Relaxed crystal structures

NiAgCd2 (Fm-3m), relaxed in r2SCAN:
{"group": "Fm-3m", "cell": {"a": 6.439}, "sites": [["Ni", "4a", 0, 0, 0], ["Ag", "4b", 0.5, 0.5, 0.5], ["Cd", "8c", 0.25, 0.25, 0.25]]}

RbAg2Au3 (P6/mmm), relaxed in r2SCAN:
{"group": "P6/mmm", "cell": {"a": 5.772, "c": 4.558}, "sites": [["Rb", "1a", 0, 0, 0], ["Ag", "2c", "1/3", "2/3", 0], ["Au", "3g", 0.5, 0, 0.5]]}

AgTiTe2 (P3m1), relaxed in r2SCAN:
{"group": "P3m1", "cell": {"a": 4.038, "c": 7.673}, "sites": [["Ti", "1a", 0, 0, 0], ["Te", "1b", "1/3", "2/3", 0.2198], ["Te", "1c", "2/3", "1/3", 0.7962], ["Ag", "1c", "2/3", "1/3", 0.4454]]}

AgTiTe2 (P-3m1), relaxed in r2SCAN:
{"group": "P-3m1", "cell": {"a": 4.099, "c": 6.835}, "sites": [["Ti", "1a", 0, 0, 0], ["Te", "2d", "1/3", "2/3", 0.234], ["Ag", "1b", 0, 0, 0.5]]}

KAg2Au3 (P6/mmm), relaxed in r2SCAN:
{"group": "P6/mmm", "cell": {"a": 5.692, "c": 4.566}, "sites": [["K", "1a", 0, 0, 0], ["Ag", "2c", "1/3", "2/3", 0], ["Au", "3g", 0.5, 0, 0.5]]}

LaAg5 (P6/mmm), relaxed in LDA:
{"group": "P6/mmm", "cell": {"a": 5.47, "c": 4.563}, "sites": [["La", "1a", 0, 0, 0], ["Ag", "2c", "1/3", "2/3", 0], ["Ag", "3g", 0.5, 0, 0.5]]}

KAg2Au3 (Cmmm), relaxed in LDA:
{"group": "Cmmm", "cell": {"a": 5.604, "b": 9.689, "c": 4.434}, "sites": [["K", "2a", 0, 0, 0], ["Au", "4i", 0, 0.3333, 0], ["Au", "2c", 0.5, 0, 0.5], ["Ag", "4f", 0.25, 0.25, 0.5]]}

BaAg2 (P6/mmm), relaxed in LDA:
{"group": "P6/mmm", "cell": {"a": 4.721, "c": 4.194}, "sites": [["Ba", "1a", 0, 0, 0], ["Ag", "2d", "1/3", "2/3", 0.5]]}

NiAg2Zn5 (Amm2), relaxed in LDA:
{"group": "Amm2", "cell": {"a": 4.296, "b": 5.482, "c": 9.099}, "sites": [["Ni", "2a", 0, 0, 0], ["Zn", "2a", 0, 0, 0.5081], ["Zn", "4d", 0, 0.248, 0.2636], ["Ag", "2b", 0.5, 0, 0.189], ["Ag", "2b", 0.5, 0, 0.6838], ["Zn", "4e", 0.5, 0.2631, 0.4401]]}

BaAg2Au3 (P6/mmm), relaxed in LDA:
{"group": "P6/mmm", "cell": {"a": 5.636, "c": 4.5}, "sites": [["Ba", "1a", 0, 0, 0], ["Ag", "2c", "1/3", "2/3", 0], ["Au", "3g", 0.5, 0, 0.5]]}

K2Ag3Au7 (Imm2), relaxed in r2SCAN:
{"group": "Imm2", "cell": {"a": 5.697, "b": 9.127, "c": 9.855}, "sites": [["K", "2a", 0, 0, 0.0029], ["K", "2b", 0, 0.5, 0], ["Au", "2a", 0, 0, 0.3343], ["Ag", "2a", 0, 0, 0.6722], ["Ag", "2b", 0, 0.5, 0.3348], ["Ag", "2b", 0, 0.5, 0.6643], ["Au", "4d", 0, 0.2487, 0.5016], ["Au", "8e", 0.2503, 0.2497, 0.2513]]}
